Relaxed surfaces of Ba2In5As5 (Pnma)

Miller indices refer to the conventional cell with roughly a = 17.5 Å, b = 4.3 Å, c = 18.0 Å. A slab's termination, or an adsorbate's site, needn't be the most stable one. Unless it was free, the lattice is the bulk crystal's, which may come from another functional.

A (313) slab (80 As, 32 Ba and 80 In atoms), relaxed in r2SCAN+rVV10 with the first 94 atoms held:
192
Lattice="21.7993 0 0 7.6221 20.7886 0 0 0 30.0405" pbc="T T F"
As 18.922 10.343 12.14
In 14.519 6.422 12.301
As 17.647 2.078 12.44
In 13.47 2.939 12.477
Ba 12.358 10.014 12.545
In 16.845 14.004 12.495
In 18.304 17.298 12.556
Ba 12.739 15.073 12.712
In 16.326 9.98 12.809
In 4.675 11.211 12.883
As 14.849 12.231 12.857
As 9.293 15.082 12.875
As 19.262 6.033 13.015
As 15.774 16.439 12.994
As 7.913 6.905 13.138
In 3.593 7.779 13.061
As 21.499 13.591 13.121
Ba 24.528 14.895 13.363
As 22.624 17.668 13.351
In 7.431 18.635 13.351
In 1.3 1.168 13.455
As 10.997 2.986 13.486
In 6.697 14.684 13.524
In 21.251 19.966 13.516
As 9.329 10.876 13.554
In 19.026 12.693 13.585
In 20.517 16.015 13.689
As 27.123 16.982 13.688
Ba 25.219 19.755 13.677
As 20.626 0.271 13.919
As 12.413 6.956 13.901
In 16.733 6.083 13.978
As 22.862 7.829 14.024
As 12.174 18.211 14.045
As 5.477 1.63 14.182
In 15.65 2.65 14.156
In 4 3.881 14.231
As 18.655 19.568 14.164
Ba 15.209 19.577 14.328
Ba 7.967 3.847 14.495
In 9.644 17.352 14.484
In 11.102 20.646 14.544
In 6.856 10.923 14.563
As 24.478 11.784 14.6
In 5.806 7.439 14.739
As 1.404 3.518 14.9
Ba 19.757 3.372 14.974
As 16.381 8.61 15.14
Ba 19.828 8.756 15.067
In 11.979 4.69 15.301
As 15.106 0.345 15.441
In 10.929 1.206 15.477
Ba 9.818 8.281 15.546
In 14.305 12.271 15.496
In 15.763 15.566 15.557
Ba 10.198 13.34 15.713
In 13.785 8.248 15.809
In 23.934 9.478 15.884
As 12.308 10.499 15.858
As 6.752 13.349 15.876
As 16.722 4.3 16.016
As 13.233 14.707 15.995
As 5.372 5.172 16.139
In 22.852 6.046 16.062
As 18.958 11.858 16.122
Ba 21.988 13.163 16.363
As 20.083 15.936 16.352
In 26.689 16.902 16.351
As 8.456 1.253 16.487
In 25.955 12.951 16.524
In 18.71 18.234 16.517
In 28.18 20.224 16.456
As 6.788 9.143 16.555
In 16.485 10.96 16.586
In 17.976 14.282 16.69
As 24.583 15.249 16.689
Ba 22.678 18.022 16.678
As 9.872 5.224 16.902
As 25.707 19.327 16.92
In 14.192 4.35 16.979
As 20.322 6.096 17.025
As 9.633 16.478 17.046
In 13.109 0.918 17.157
In 1.459 2.148 17.232
As 16.114 17.836 17.165
As 10.558 20.686 17.183
Ba 12.668 17.845 17.329
Ba 5.427 2.115 17.496
In 7.103 15.619 17.484
In 8.562 18.914 17.545
In 4.315 9.19 17.564
As 21.937 10.051 17.6
In 3.266 5.706 17.74
As 20.662 1.786 17.901
As 17.4 10.565 7.677
As 6.093 11.447 7.928
As 8.296 15.203 8.548
In 10.745 14.37 9.049
As 21.559 11.851 9.144
Ba 24.882 12.325 9.089
In 17.013 8.684 9.26
Ba 14.973 11.815 9.533
In 18.945 11.646 9.562
In 7.274 12.982 9.715
As 17.301 14.004 9.82
Ba 15.389 16.969 9.833
In 5.921 9.921 9.916
As 11.983 16.734 9.901
As 24.126 15.261 10.026
In 19.371 15.597 9.993
As 18.386 18.177 9.975
In 20.921 18.769 10.121
As 25.275 19.387 10.22
Ba 27.144 16.55 10.303
In 21.76 14.137 10.387
As 13.786 4.624 10.5
As 11.914 12.581 10.479
In 16.759 4.444 10.621
In 9.343 16.582 10.624
Ba 20.116 0.604 10.746
In 23.38 17.615 10.673
As 7.851 18.751 10.679
As 1.241 2.074 10.828
In 16.161 0.595 10.888
In 3.777 2.682 10.903
As 14.902 8.695 10.908
In 9.94 20.328 10.934
As 8.11 3.404 11.033
As 14.819 19.957 11.03
As 3.53 9.557 11.07
As 13.553 0.518 11.155
In 18.688 7.649 11.171
Ba 10.199 0.485 11.28
In 12.394 18.926 11.411
In 6.277 1.548 11.494
In 6.539 5.351 11.498
Ba 10.743 5.413 11.48
In 9.399 12.584 11.499
As 5.316 13.498 11.615
As 3.944 5.256 11.859
In 7.719 9.328 12.013
Ba 22.267 10.663 12.113
Ba 22.459 5.162 12.171
Ba 17.317 1.466 17.927
Ba 17.125 6.967 17.87
In 10.065 2.801 18.027
As 13.841 6.872 18.182
As 20.091 19.419 18.426
In 11.246 6.778 18.542
In 11.508 10.581 18.547
In 16.008 20.333 18.541
Ba 7.042 6.716 18.561
In 13.013 13.991 18.63
Ba 7.586 11.643 18.76
In 20.896 4.479 18.869
As 26.031 11.61 18.886
As 14.255 2.571 18.97
As 9.675 8.725 19.008
As 10.588 12.96 19.01
As 2.883 3.434 19.132
In 14.008 9.447 19.137
In 15.467 12.589 19.106
As 16.544 10.055 19.213
In 23.423 11.534 19.153
Ba 19.468 11.525 19.294
In 22.825 7.685 19.419
As 17.556 14.166 19.362
In 23.826 15.302 19.368
In 16.064 16.335 19.417
As 3.999 7.505 19.54
As 13.493 20.337 19.561
Ba 20.062 16.367 19.738
In 25.446 18.781 19.654
As 21.931 13.531 19.821
In 26.285 14.148 19.92
In 27.835 17.321 20.047
As 23.08 17.656 20.014
In 11.863 2.207 20.125
As 7.022 14.74 20.066
As 13.424 16.183 20.139
Ba 10.018 15.948 20.207
As 8.106 18.914 20.22
In 18.133 19.935 20.325
Ba 2.812 0.314 20.508
In 20.639 0.483 20.478
In 22.572 3.445 20.781
As 18.025 0.278 20.896
In 14.662 18.548 20.992
Ba 22.324 20.592 20.952
As 17.111 17.714 21.493
As 11.692 0.682 22.113
As 22.184 1.564 22.363

A (013) slab (60 As, 24 Ba and 60 In atoms), relaxed in r2SCAN+rVV10 with the first 68 atoms held:
144
Lattice="17.5798 0 0 0 22.1419 0 0 0 28.7795" pbc="T T F"
As 15.758 8.42 12.022
As 10.611 19.491 12.022
As 12.232 1.285 12.198
Ba 17.22 1.352 12.246
Ba 9.149 12.423 12.246
As 14.138 12.356 12.198
As 10.234 5.215 12.369
As 16.135 16.286 12.369
As 1.872 9.091 12.502
As 6.918 20.162 12.502
As 10.662 9.484 12.784
As 15.708 20.555 12.784
As 7.346 2.289 12.917
As 1.444 13.36 12.917
Ba 0.359 6.152 13.04
Ba 8.43 17.223 13.04
As 5.348 6.219 13.088
As 3.442 17.29 13.088
As 6.968 10.155 13.264
As 1.822 21.226 13.264
As 2.002 3.3 13.64
As 6.788 14.371 13.64
In 11.563 7.132 13.742
In 14.807 18.203 13.742
In 11.796 3.537 13.81
In 14.574 14.608 13.81
In 13.876 0.018 13.933
Ba 16.836 11.033 13.892
In 12.494 11.089 13.933
Ba 9.533 22.104 13.892
In 14.541 3.98 14.128
In 14.267 7.612 14.086
In 11.829 15.051 14.128
In 12.103 18.683 14.086
In 3.039 1.022 14.652
In 5.477 8.461 14.694
In 5.751 12.093 14.652
In 3.313 19.532 14.694
In 3.704 4.985 14.847
In 5.086 16.056 14.847
Ba 8.046 5.041 14.887
Ba 0.743 16.112 14.887
In 5.784 1.465 14.969
In 2.773 8.941 15.037
In 3.006 12.536 14.969
In 6.017 20.012 15.037
As 15.578 1.703 15.139
As 10.792 12.774 15.139
As 15.758 5.918 15.515
As 10.611 16.989 15.515
Ba 9.149 9.922 15.739
As 14.138 9.855 15.691
As 12.232 20.926 15.691
Ba 17.22 20.993 15.739
As 10.234 2.713 15.863
As 16.135 13.784 15.863
As 1.872 6.59 15.996
As 6.918 17.661 15.996
As 10.662 6.983 16.277
As 15.708 18.054 16.277
As 1.444 10.859 16.41
As 7.346 21.93 16.41
Ba 0.359 3.651 16.534
Ba 8.43 14.722 16.534
As 5.348 3.718 16.582
As 3.442 14.788 16.582
As 6.968 7.654 16.758
As 1.822 18.725 16.758
Ba 7.874 10.086 8.144
Ba 0.916 21.157 8.144
As 10.031 7.803 8.82
As 16.338 18.874 8.82
Ba 17.443 3.873 8.891
Ba 8.927 14.944 8.891
As 15.714 1.067 9.09
As 10.655 12.138 9.09
As 5.486 8.568 9.532
As 3.304 19.639 9.532
As 1.834 1.567 9.675
As 6.956 12.638 9.675
In 11.281 9.763 10.03
In 15.089 20.834 10.03
As 1.905 5.869 10.075
As 6.884 16.94 10.075
In 11.487 6.414 10.396
In 14.883 17.485 10.396
In 14.043 2.268 10.594
In 12.327 13.339 10.594
In 5.566 10.777 10.941
In 3.224 21.848 10.941
In 2.791 3.611 10.981
In 13.898 9.911 10.992
In 5.999 14.682 10.981
In 12.472 20.982 10.992
In 14.176 6.447 11.188
In 3.689 7.483 11.162
In 12.193 17.518 11.188
In 5.101 18.554 11.162
Ba 7.962 7.62 11.514
Ba 0.828 18.691 11.514
As 15.521 4.229 11.567
As 10.848 15.3 11.567
In 5.404 3.719 11.92
In 3.386 14.79 11.92
In 5.743 0.288 12
In 3.047 11.359 12
In 11.837 4.714 16.779
In 14.533 15.785 16.779
In 12.176 1.283 16.859
In 14.194 12.354 16.859
As 2.058 0.773 17.212
As 6.732 11.844 17.212
Ba 16.752 8.454 17.266
Ba 9.618 19.525 17.266
In 12.479 8.59 17.617
In 5.386 9.627 17.592
In 13.891 19.661 17.617
In 3.403 20.698 17.592
In 14.789 1.391 17.799
In 14.356 5.297 17.838
In 5.108 6.163 17.787
In 11.581 12.462 17.799
In 12.014 16.368 17.838
In 3.682 17.234 17.787
In 3.537 2.735 18.186
In 5.253 13.806 18.186
In 2.697 9.66 18.384
In 6.093 20.731 18.384
In 2.491 6.311 18.75
As 10.695 10.205 18.704
In 6.299 17.382 18.75
As 15.674 21.276 18.704
As 15.746 3.435 19.104
As 10.624 14.506 19.104
As 14.276 7.506 19.247
As 12.094 18.577 19.247
As 1.866 3.936 19.69
As 6.924 15.007 19.69
Ba 0.137 1.129 19.889
Ba 8.653 12.2 19.889
As 1.242 8.271 19.959
As 7.548 19.342 19.959
Ba 16.664 5.988 20.636
Ba 9.706 17.059 20.636

A (013) slab (100 As, 40 Ba and 100 In atoms), relaxed in r2SCAN+rVV10 with the first 68 atoms held:
240
Lattice="17.5798 0 0 0 22.1419 0 0 0 35.7666" pbc="T T F"
As 15.758 5.918 15.515
As 10.611 16.989 15.515
Ba 9.149 9.922 15.739
As 14.138 9.855 15.691
As 12.232 20.926 15.691
Ba 17.22 20.993 15.739
As 10.234 2.713 15.863
As 16.135 13.784 15.863
As 1.872 6.59 15.996
As 6.918 17.661 15.996
As 10.662 6.983 16.277
As 15.708 18.054 16.277
As 1.444 10.859 16.41
As 7.346 21.93 16.41
Ba 0.359 3.651 16.534
Ba 8.43 14.722 16.534
As 5.348 3.718 16.582
As 3.442 14.788 16.582
As 6.968 7.654 16.758
As 1.822 18.725 16.758
As 2.002 0.799 17.134
As 6.788 11.869 17.134
In 11.563 4.631 17.236
In 14.807 15.702 17.236
In 11.796 1.036 17.304
In 14.574 12.107 17.304
Ba 16.836 8.531 17.386
In 12.494 8.587 17.426
Ba 9.533 19.602 17.386
In 13.876 19.658 17.426
In 14.541 1.479 17.621
In 14.267 5.111 17.579
In 11.829 12.55 17.621
In 12.103 16.182 17.579
In 5.751 9.592 18.145
In 3.039 20.663 18.145
In 5.477 5.96 18.187
In 3.313 17.031 18.187
In 3.704 2.484 18.34
In 5.086 13.554 18.34
Ba 8.046 2.54 18.381
Ba 0.743 13.611 18.381
In 2.773 6.44 18.531
In 3.006 10.035 18.463
In 6.017 17.511 18.531
In 5.784 21.106 18.463
As 10.792 10.272 18.633
As 15.578 21.343 18.633
As 15.758 3.417 19.009
As 10.611 14.488 19.009
Ba 9.149 7.42 19.233
As 14.138 7.353 19.185
As 12.232 18.424 19.185
Ba 17.22 18.491 19.233
As 10.234 0.212 19.356
As 16.135 11.283 19.356
As 1.872 4.088 19.489
As 6.918 15.159 19.489
As 10.662 4.481 19.771
As 15.708 15.552 19.771
As 1.444 8.358 19.904
As 7.346 19.428 19.904
Ba 0.359 1.149 20.027
Ba 8.43 12.22 20.027
As 5.348 1.216 20.075
As 3.442 12.287 20.075
As 6.968 5.153 20.251
As 1.822 16.223 20.251
Ba 7.876 10.098 8.147
Ba 0.914 21.169 8.147
As 9.998 7.769 8.821
As 16.372 18.84 8.821
Ba 17.424 3.869 8.911
Ba 8.945 14.94 8.911
As 15.733 1.069 9.097
As 10.637 12.14 9.097
As 5.482 8.583 9.518
As 3.308 19.654 9.518
As 1.889 1.587 9.631
As 6.901 12.658 9.631
In 11.335 9.744 9.885
In 15.035 20.815 9.885
As 1.933 5.876 9.995
As 6.857 16.947 9.995
In 11.413 6.399 10.458
In 14.956 17.47 10.458
In 14.087 2.233 10.659
In 12.283 13.304 10.659
In 2.852 3.635 10.917
In 5.532 10.793 10.919
In 5.938 14.706 10.917
In 3.257 21.864 10.919
In 13.884 9.888 10.957
In 12.485 20.959 10.957
In 3.68 7.5 11.125
In 5.11 18.571 11.125
In 14.104 6.358 11.254
In 12.265 17.429 11.254
Ba 7.93 7.66 11.541
Ba 0.86 18.731 11.541
As 15.539 4.197 11.648
As 10.831 15.268 11.648
In 5.42 3.775 11.92
As 15.739 8.344 11.91
In 3.37 14.846 11.92
As 10.631 19.415 11.91
In 5.732 0.303 12.051
In 3.058 11.374 12.051
As 12.178 1.269 12.163
Ba 17.393 1.307 12.247
As 14.192 12.34 12.163
Ba 8.977 12.377 12.247
As 10.121 5.191 12.423
As 16.249 16.262 12.423
As 1.862 9.098 12.492
As 6.928 20.169 12.492
As 10.819 9.478 12.676
As 15.55 20.549 12.676
As 7.324 2.307 12.932
Ba 0.443 6.198 12.927
As 1.466 13.378 12.932
Ba 8.347 17.269 12.927
As 5.292 6.261 13.081
As 3.498 17.332 13.081
As 6.907 10.17 13.281
As 1.883 21.241 13.281
As 2.078 3.3 13.601
As 6.711 14.371 13.601
Ba 16.919 11.042 13.698
Ba 9.451 22.113 13.698
In 11.748 3.536 13.775
In 11.545 7.099 13.751
In 14.621 14.607 13.775
In 14.825 18.17 13.751
In 13.865 0.048 13.937
In 12.505 11.119 13.937
In 14.297 7.641 14.141
In 12.073 18.712 14.141
In 14.498 3.953 14.204
In 11.871 15.024 14.204
In 3.053 1.03 14.65
In 5.45 8.464 14.711
In 5.737 12.101 14.65
In 3.34 19.535 14.711
In 3.701 5.014 14.854
Ba 7.97 5.046 14.906
Ba 0.82 16.117 14.906
In 5.089 16.084 14.854
In 2.751 8.937 15.016
In 6.039 20.007 15.016
In 5.796 1.486 15.053
As 15.592 1.693 15.136
In 2.994 12.557 15.053
As 10.777 12.764 15.136
As 6.803 9.378 20.631
As 1.987 20.449 20.631
In 14.586 9.585 20.714
In 11.784 20.656 20.714
In 11.541 2.134 20.751
In 14.828 13.205 20.751
Ba 16.76 6.025 20.861
In 12.491 6.057 20.913
Ba 9.61 17.096 20.861
In 13.878 17.128 20.913
In 14.24 2.607 21.056
In 11.843 10.041 21.117
In 12.13 13.678 21.056
In 14.527 21.112 21.117
In 5.507 3.43 21.625
In 5.708 7.118 21.562
In 3.283 14.501 21.625
In 3.082 18.189 21.562
In 5.075 11.023 21.829
In 3.715 22.094 21.829
In 2.755 3.972 22.016
In 2.958 7.535 21.991
In 6.035 15.043 22.016
In 5.832 18.606 21.991
Ba 8.129 0.029 22.069
Ba 0.661 11.1 22.069
As 10.868 7.771 22.165
As 15.501 18.842 22.165
As 15.697 0.901 22.485
As 10.673 11.972 22.485
As 14.082 4.81 22.685
As 12.288 15.881 22.685
Ba 9.233 4.873 22.84
As 16.114 8.763 22.835
Ba 17.137 15.944 22.84
As 10.256 19.834 22.835
As 2.03 1.593 23.091
As 6.76 12.664 23.091
As 10.652 1.973 23.275
As 1.331 5.88 23.343
As 15.718 13.044 23.275
As 7.459 16.95 23.343
Ba 8.603 9.764 23.52
Ba 0.187 20.835 23.52
As 3.388 9.802 23.603
As 5.402 20.873 23.603
In 14.522 10.768 23.715
In 11.848 21.839 23.715
In 14.21 7.296 23.846
In 12.16 18.367 23.846
As 6.949 2.727 23.857
As 1.841 13.798 23.857
As 6.749 6.874 24.119
As 2.041 17.945 24.119
Ba 16.72 3.411 24.226
Ba 9.65 14.482 24.226
In 5.314 4.712 24.513
In 3.476 15.783 24.513
In 12.47 3.571 24.642
In 13.9 14.642 24.642
In 14.322 0.278 24.848
In 5.095 1.183 24.81
In 12.047 11.349 24.848
In 3.695 12.254 24.81
In 11.642 7.436 24.85
In 14.728 18.506 24.85
In 5.297 8.838 25.107
In 3.493 19.909 25.107
In 2.624 4.672 25.308
In 6.166 15.743 25.308
As 10.722 5.195 25.772
As 15.647 16.266 25.772
In 2.545 1.327 25.882
In 6.245 12.398 25.882
As 10.679 9.484 26.136
As 15.691 20.555 26.136
As 14.272 2.488 26.249
As 12.098 13.559 26.249
As 6.943 10.002 26.67
As 1.847 21.073 26.67
As 1.208 3.302 26.945
Ba 8.634 7.202 26.855
As 7.582 14.373 26.945
Ba 0.155 18.273 26.855
Ba 16.666 0.973 27.62
Ba 9.704 12.044 27.62

A (211) slab (60 As, 24 Ba and 60 In atoms), relaxed in r2SCAN+rVV10:
144
Lattice="18.5086 0 0 -1.9949 19.4658 0 0 0 28.8858" pbc="T T F"
As 15.744 12.673 7.767
As 2.598 3.661 8.507
As 10.812 7.313 8.86
In 12.788 8.97 9.093
In -0.793 11.773 9.07
Ba 16.661 15.492 9.18
Ba 8.528 5.246 9.499
In 9.575 11.524 9.624
As 14.117 17.472 9.701
In 4.478 2.529 9.752
As 12.294 11.511 9.847
Ba 3.766 6.38 9.919
In 15.974 19.259 9.921
As 6.654 7.769 10.012
As 14.873 7.77 9.957
In 9.032 8.839 9.978
As 8.605 13.91 10.09
In 14.908 12.094 10.222
As 2.964 9.925 10.417
Ba 11.941 14.877 10.488
In 14.797 2.042 10.583
In 0.309 9.706 10.57
As 0.458 13.593 10.629
As 17.522 2.303 10.658
In 6.345 12.554 10.72
Ba 7.02 16.629 10.741
As -0.363 18.078 10.655
In 1.658 3.066 10.939
In 12.291 18.821 10.969
In 5.552 9.872 11.121
In 5.804 0.56 11.175
As 13.748 4.339 11.163
As 10.049 17.528 11.234
As 8.462 0.571 11.271
As 5.889 4.187 11.414
Ba 16.842 5.573 11.356
As 4.442 14.253 11.405
In 15.483 9.702 11.618
In 2.545 12.291 11.651
As 14.953 14.321 11.747
In 11.713 2.86 12.015
Ba 12.162 7.013 11.963
Ba 1.78 16.139 12.212
In 2.24 0.624 12.289
As 1.716 5.405 12.343
In 10.946 0.179 12.354
As 9.786 4.632 12.478
In 11.799 11.004 12.457
As 9.721 9.298 12.647
In 7.844 2.814 12.692
In -1.22 13.443 12.725
As -0.74 8.652 12.755
In 8.638 13.616 12.831
Ba 15.637 17.277 12.939
Ba 7.362 6.911 13.206
In 17.046 1.757 13.289
As 2.595 19.204 13.349
In 4.029 4.424 13.404
Ba 2.563 8.463 13.575
As 11.261 13.441 13.574
As 13.073 19.42 13.585
As 13.714 9.611 13.7
As 5.709 9.71 13.817
In 8.02 11.017 13.76
As 7.522 15.855 13.819
In 13.925 4.049 13.909
In 5.239 14.41 13.995
In -0.767 11.016 14.079
In 13.964 13.836 14.146
As 1.976 11.782 14.348
As 0.553 0.46 14.443
As -0.553 15.416 14.443
Ba 10.828 16.775 14.397
As 16.532 4.094 14.537
Ba 5.686 18.567 14.489
In 4.544 2.041 14.74
In 0.767 4.861 14.807
In 13.27 1.467 14.891
In 4.584 11.827 14.977
As 10.986 0.021 15.067
In 10.488 4.859 15.126
As 12.799 6.167 15.069
As 4.795 6.265 15.186
As 7.247 2.436 15.312
Ba 15.946 7.413 15.311
As 3.441 15.923 15.301
In 14.479 11.453 15.482
As 13.918 16.139 15.537
In 1.463 14.12 15.597
Ba 11.147 8.965 15.68
Ba 0.877 18.065 15.947
In 9.87 2.261 16.055
As 0.74 7.224 16.13
In 1.22 2.434 16.16
As 8.787 6.579 16.239
In 10.665 13.062 16.194
In 6.709 4.872 16.429
As 8.723 11.244 16.407
As 16.793 10.472 16.543
In 7.562 15.698 16.532
In 16.269 15.253 16.596
Ba 14.734 19.203 16.674
Ba 6.346 8.864 16.923
In 6.795 13.017 16.871
As 3.556 1.556 17.138
In 15.964 3.586 17.235
In 3.026 6.175 17.268
As 14.067 1.623 17.481
Ba 1.667 10.304 17.53
As 12.62 11.689 17.472
As 10.047 15.306 17.615
As 4.761 11.538 17.723
In 12.705 15.317 17.711
As 6.464 17.815 17.652
In 12.957 6.005 17.765
In 16.851 12.811 17.947
In 4.223 16.521 17.917
Ba 9.494 18.713 18.145
In 12.163 3.322 18.166
As 0.986 13.574 18.227
As -1.632 17.264 18.231
As 18.051 2.284 18.256
In -0.309 6.171 18.316
In 3.711 13.835 18.303
Ba 6.568 0.999 18.398
As 15.544 5.952 18.469
In 3.601 3.782 18.664
As 9.903 1.967 18.795
In 9.477 7.037 18.907
As 3.636 8.107 18.929
As 11.854 8.107 18.874
As 6.215 4.365 19.039
Ba 14.742 9.496 18.966
In 0.54 16.083 18.965
In 14.03 13.348 19.134
As 2.396 17.87 19.185
In 8.934 4.353 19.262
Ba 9.98 10.631 19.387
Ba 1.847 0.385 19.706
In 0.793 4.104 19.816
In 5.721 6.907 19.793
As 7.696 8.563 20.025
As 15.911 12.216 20.379
As 2.765 3.204 21.119

A (211) slab (100 As, 40 Ba and 100 In atoms), relaxed in r2SCAN+rVV10:
240
Lattice="18.5086 0 0 -1.9949 19.4658 0 0 0 36.4346" pbc="T T F"
As 15.728 12.686 7.752
As 2.599 3.681 8.542
As 10.79 7.301 8.864
In 12.772 8.956 9.064
In -0.808 11.792 9.059
Ba 16.653 15.502 9.167
Ba 8.498 5.248 9.505
In 9.56 11.511 9.639
As 14.124 17.492 9.671
In 4.482 2.55 9.786
As 12.28 11.495 9.817
As 14.871 7.767 9.908
In 15.978 19.281 9.897
Ba 3.76 6.389 9.966
As 6.635 7.781 10.021
In 9.02 8.831 9.998
As 8.604 13.889 10.142
In 14.889 12.105 10.205
As 2.972 9.936 10.417
In 0.323 9.719 10.533
Ba 11.921 14.85 10.47
In 14.804 2.053 10.586
As 0.448 13.612 10.609
As -0.359 18.108 10.637
As 17.533 2.318 10.658
In 6.335 12.551 10.759
Ba 7.008 16.574 10.828
In 12.285 18.83 10.921
In 1.666 3.077 10.978
In 5.792 0.581 11.224
As 13.763 4.356 11.153
In 5.547 9.87 11.178
As 10.045 17.534 11.191
As 8.449 0.53 11.317
Ba 16.86 5.603 11.295
As 4.429 14.281 11.346
As 5.885 4.191 11.472
In 15.47 9.699 11.574
In 2.532 12.308 11.647
As 14.918 14.333 11.728
In 11.721 2.864 11.994
Ba 12.151 7.02 11.952
Ba 1.778 16.184 12.15
In 2.244 0.63 12.311
In 10.963 0.18 12.358
As 1.724 5.404 12.406
In 11.784 10.984 12.43
As 9.789 4.627 12.469
In 7.858 2.801 12.714
As -0.744 8.675 12.719
As 9.699 9.296 12.667
In -1.253 13.459 12.692
In 8.621 13.561 12.89
Ba 15.634 17.282 12.908
Ba 7.357 6.922 13.194
In 17.063 1.751 13.277
As 2.586 19.218 13.396
In 4.021 4.403 13.469
As 13.053 19.455 13.547
Ba 2.541 8.483 13.571
As 13.702 9.584 13.648
As 11.255 13.388 13.587
In 13.926 4.066 13.889
As 5.674 9.693 13.875
In 7.993 10.991 13.861
As 7.535 15.796 13.934
In -0.747 11.057 14.04
In 5.196 14.415 13.955
In 13.944 13.832 14.142
As 1.978 11.768 14.316
Ba 10.835 16.776 14.321
As -0.533 15.438 14.405
As 0.557 0.444 14.457
As 16.558 4.129 14.478
Ba 5.724 18.569 14.49
In 4.596 2.037 14.811
In 13.251 1.497 14.869
In 0.763 4.855 14.866
In 4.632 11.895 14.985
As 11.007 0.003 15.068
In 10.498 4.83 15.117
As 12.812 6.171 15.06
As 4.851 6.252 15.247
Ba 15.959 7.493 15.214
As 3.376 15.996 15.157
As 7.293 2.395 15.325
In 14.459 11.431 15.423
In 1.489 14.11 15.548
As 13.926 16.144 15.479
Ba 11.135 8.941 15.687
Ba 0.87 18.012 15.994
In 9.979 2.268 16.13
In 1.234 2.403 16.165
As 8.779 6.568 16.206
As 0.747 7.196 16.196
In 10.746 12.853 16.197
In 6.768 4.809 16.469
As 16.763 10.487 16.487
As 8.726 11.11 16.462
In 16.259 15.275 16.485
In 7.533 15.357 16.601
Ba 14.627 19.151 16.612
Ba 6.375 8.751 16.951
In 16.03 3.57 17.091
As 3.547 1.533 17.207
In 3.037 6.217 17.246
As 14.102 1.726 17.421
Ba 1.558 10.216 17.396
As 12.651 11.4 17.416
As 10.227 15.236 17.373
As 4.681 11.498 17.635
In 7.003 12.816 17.629
As 6.513 17.629 17.642
In 12.866 5.771 17.7
In 4.216 16.201 17.714
In 16.767 12.851 17.792
In 12.91 15.625 17.886
As 0.965 13.523 18.148
Ba 9.83 18.581 18.129
As 18.041 2.226 18.249
As -1.527 17.239 18.186
Ba 6.684 0.885 18.306
As 15.549 5.943 18.286
In 3.604 3.841 18.548
In -0.254 6.615 18.642
In 12.297 3.264 18.721
In 3.648 13.695 18.735
As 10.001 1.837 18.793
In 9.511 6.65 18.805
As 11.833 7.968 18.8
As 3.863 8.066 19.019
Ba 14.956 9.25 19.038
As 2.412 17.74 19.014
As 6.287 4.23 19.061
In 13.476 13.249 19.188
As 12.966 17.933 19.228
In 0.484 15.896 19.343
Ba 10.139 10.715 19.483
Ba 1.887 0.315 19.822
In 8.981 4.109 19.834
In 0.255 4.19 19.95
As -0.249 8.979 19.948
As 7.788 8.356 19.972
In 9.745 14.657 19.966
In 5.768 6.613 20.237
As 15.767 12.27 20.238
As 7.735 12.898 20.229
In 15.279 17.063 20.269
In 6.535 17.198 20.304
Ba 15.644 1.454 20.441
Ba 5.379 10.525 20.748
In 15.025 5.356 20.887
As 2.588 3.322 20.955
In 2.055 8.035 21.012
As 9.221 17.071 21.11
Ba 0.555 11.973 21.221
As 11.662 13.214 21.187
As 13.138 3.47 21.278
In 6.016 14.636 21.317
In 11.882 7.57 21.45
As 3.701 13.295 21.374
As 5.506 19.463 21.366
In 15.75 14.611 21.569
In 11.918 17.429 21.623
In 3.263 17.969 21.566
Ba 10.79 0.897 21.944
As 17.046 4.028 22.03
As -0.045 15.337 21.957
As 15.957 19.022 21.978
Ba 5.679 2.69 22.114
As 14.536 7.698 22.119
In 2.569 5.634 22.293
In 17.261 8.409 22.395
As 8.979 3.67 22.501
In 11.318 5.051 22.48
In 2.588 15.4 22.546
In 8.52 8.475 22.573
As 10.839 9.773 22.559
As 5.259 6.078 22.847
As 2.812 9.882 22.786
As 3.461 0.011 22.888
Ba 13.973 10.983 22.864
As 13.928 0.247 23.038
In 12.493 15.063 22.966
Ba 9.157 12.544 23.241
In -0.549 17.715 23.158
Ba 0.88 2.183 23.527
In 7.893 5.905 23.544
In 17.766 6.007 23.742
As 17.258 10.791 23.716
In 8.655 16.665 23.72
As 6.815 10.17 23.767
In 4.73 8.481 24.005
As 14.79 14.062 24.028
As 6.724 14.839 23.966
In 14.269 18.836 24.123
In 5.551 19.286 24.076
Ba 14.736 3.282 24.285
In 4.792 16.602 24.441
Ba 4.362 12.446 24.482
As 1.596 5.133 24.707
In 13.982 7.158 24.788
In 1.043 9.766 24.86
As 10.629 15.275 24.963
As 12.084 5.185 25.088
Ba -0.347 13.863 25.14
As 8.065 18.935 25.118
As 6.469 1.932 25.243
In 10.722 18.884 25.211
In 10.967 9.595 25.256
As 2.751 15.11 25.281
In 4.229 0.636 25.514
In 14.848 16.389 25.457
Ba 9.506 2.892 25.606
In 10.178 6.915 25.675
As 16.873 1.357 25.797
As 16.066 5.854 25.825
As -1.019 17.147 25.776
In 1.71 17.413 25.849
In 16.191 9.747 25.902
Ba 4.593 4.616 25.964
As 13.542 9.53 26.017
In 1.625 7.361 26.229
As 7.91 5.576 26.293
In 7.494 10.635 26.436
As 9.879 11.685 26.413
In 0.535 0.185 26.538
As 1.643 11.699 26.527
Ba 12.754 13.076 26.469
As 4.234 7.971 26.618
In 12.032 16.916 26.649
As 2.39 1.974 26.764
In 6.954 7.955 26.796
Ba 8.016 14.217 26.929
Ba -0.139 3.964 27.268
In 17.322 7.674 27.375
In 3.741 10.51 27.371
As 5.724 12.165 27.57
As 13.915 15.785 27.892
As 0.786 6.78 28.683
